Relaxed structures from a DFT study of these cases:
- the reaction MoCl5 → MoCl4* + Cl* at a full inhibitor layer of acetic acid (bound by AcOH → C2H3O2* + ½ H2; 7.4 per nm²), less one molecule per cell, on bare W(110)
- MoCl5 adsorbed on a full inhibitor layer of acetic acid (bound by AcOH → C2H3O2* + ½ H2; 7.4 per nm²), less one molecule per cell, on bare W(110)
- the reaction [C2H3O2]* + MoCl5 → Cl* + [C2H3O2]MoCl4* at a full inhibitor layer of acetic acid (bound by AcOH → C2H3O2* + ½ H2; 7.4 per nm²), less one molecule per cell, on bare W(110)
- the reaction MoCl5 → MoCl4* + Cl* at a full inhibitor layer of acetic acid (bound by AcOH → C2H3O2* + ½ H2; 7.4 per nm²) on bare W(110)
- MoCl5 adsorbed on a full inhibitor layer of acetic acid (bound by AcOH → C2H3O2* + ½ H2; 7.4 per nm²) on bare W(110)
- the reaction [C2H3O2]* + MoCl5 → Cl* + [C2H3O2]MoCl4* at a full inhibitor layer of acetic acid (bound by AcOH → C2H3O2* + ½ H2; 7.4 per nm²) on bare W(110)

They can include metastable forms and reference structures, such as a clean host or a free molecule. Learned potentials proposed many of the starting structures, and made any amorphous part.

A slab (C20Cl5H30MoO20W84, net moment 2.6 μB), relaxed in r2SCAN+rVV10 with the first 42 atoms held:
160
Lattice="12.9382 0 0 -5.9863 11.47 0 0 0 30" pbc="T T F"
W 3.862 0.273 6
W 11.586 0.819 6
W 6.373 1.365 6
W 1.159 1.912 6
W 8.883 2.458 6
W 3.669 3.004 6
W -1.545 3.55 6
W 6.179 4.096 6
W 0.965 4.643 6
W 8.69 5.189 6
W 3.476 5.735 6
W -1.738 6.281 6
W 5.986 6.827 6
W 0.772 7.374 6
W 8.497 7.92 6
W 3.283 8.466 6
W -1.931 9.012 6
W 5.793 9.558 6
W 0.579 10.104 6
W -4.635 10.651 6
W 3.09 11.197 6
W 0 0 8.235
W 7.724 0.546 8.235
W 2.51 1.092 8.235
W 10.235 1.639 8.235
W 5.021 2.185 8.235
W -0.193 2.731 8.235
W 7.531 3.277 8.235
W 2.317 3.823 8.235
W 10.042 4.37 8.235
W 4.828 4.916 8.235
W -0.386 5.462 8.235
W 7.338 6.008 8.235
W 2.124 6.554 8.235
W -3.09 7.101 8.235
W 4.635 7.647 8.235
W -0.579 8.193 8.235
W 7.145 8.739 8.235
W 1.931 9.285 8.235
W -3.283 9.832 8.235
W 4.441 10.378 8.235
W -0.772 10.924 8.235
W -1.93 9.01 10.45
W 3.092 11.194 10.449
W 3.858 0.274 10.467
W 11.589 0.817 10.469
W 6.376 1.36 10.476
W 1.166 1.928 10.47
W 8.887 2.452 10.461
W 3.668 3.002 10.457
W -1.553 3.556 10.459
W 6.182 4.087 10.457
W 0.968 4.639 10.453
W 8.684 5.196 10.458
W 3.472 5.723 10.464
W -1.736 6.281 10.461
W 5.983 6.833 10.46
W 0.77 7.367 10.48
W 8.496 7.923 10.457
W 3.278 8.468 10.465
W 5.795 9.567 10.477
W 0.579 10.105 10.463
W -4.63 10.654 10.47
W -0.19 2.768 12.646
W 4.836 4.913 12.646
W 4.65 7.624 12.646
W -0.007 0.053 12.668
W 7.738 0.523 12.691
W 2.575 1.087 12.683
W 10.188 1.624 12.669
W 5.037 2.177 12.676
W 7.516 3.29 12.655
W 10.03 4.363 12.661
W -0.417 5.455 12.676
W 7.343 6.023 12.656
W 2.099 6.543 12.668
W -3.119 7.117 12.661
W -0.599 8.179 12.682
W 7.1 8.805 12.682
W 1.962 9.272 12.664
W -3.291 9.822 12.676
W 4.482 10.357 12.707
W -0.744 10.891 12.657
W 2.328 3.822 12.763
O 2.692 0.783 14.742
O 10.091 1.879 14.739
O 5.262 2.353 14.729
O -0.258 2.584 14.69
O 7.303 3.225 14.713
O 9.951 4.104 14.724
O 4.986 5.161 14.684
O -0.509 5.662 14.713
O 7.528 6.227 14.734
O 2.084 6.833 14.736
O -3.33 7.001 14.723
O 4.683 7.357 14.732
O 1.958 9.05 14.724
O 6.81 9.054 14.749
O -3.245 10.03 14.72
O -0.534 10.944 14.719
O 7.501 0.338 14.752
O 0.025 0.387 14.751
O -0.682 7.881 14.757
O 4.828 10.138 14.761
Cl 2.365 3.825 15.07
C -0.087 1.51 15.332
C 6.254 2.861 15.329
C 9.962 2.992 15.332
C 4.831 6.243 15.321
C -0.682 6.75 15.337
C 8.552 6.665 15.336
C 2.048 7.945 15.339
C 5.826 9.607 15.339
C -3.208 11.138 15.336
C 0.509 11.311 15.341
C -0.029 1.591 16.82
C 6.208 3.035 16.806
C 9.82 3.01 16.818
C 4.797 6.163 16.804
C -0.894 6.652 16.81
C 8.523 6.808 16.821
C 2.108 7.98 16.829
C 5.878 9.66 16.831
C -3.053 11.096 16.817
C 0.524 11.143 16.823
H -1.729 5.975 16.984
H 0.098 2.626 17.129
H 8.974 3.638 17.09
H 6.638 3.998 17.071
H 4.002 5.474 17.098
H -3.856 7.696 17.115
H 2.914 8.648 17.135
H 0.174 10.141 17.063
H -2.212 10.447 17.062
H 6.666 10.356 17.12
H 3.092 0.618 17.232
H 0.801 1.003 17.202
H 11.987 1.188 17.243
H 9.673 2.004 17.205
H 5.186 2.965 17.172
H 5.725 5.736 17.174
H 7.501 6.865 17.184
H 2.253 6.988 17.245
H 1.183 8.401 17.22
H 6.147 8.686 17.235
H 4.932 10.002 17.244
H 1.524 11.3 17.222
H 5.811 0.369 17.289
H 6.815 2.275 17.3
H 10.718 3.444 17.264
H 9.001 5.94 17.283
H -0.018 6.202 17.281
H 4.635 7.131 17.263
H -1.109 7.623 17.25
H -3.94 10.642 17.265
Cl 2.031 4.341 18.649
Cl 4.34 1.525 19.65
Cl 5.576 4.739 19.962
Mo 3.577 3.626 20.192
Cl 2.297 3.89 22.058
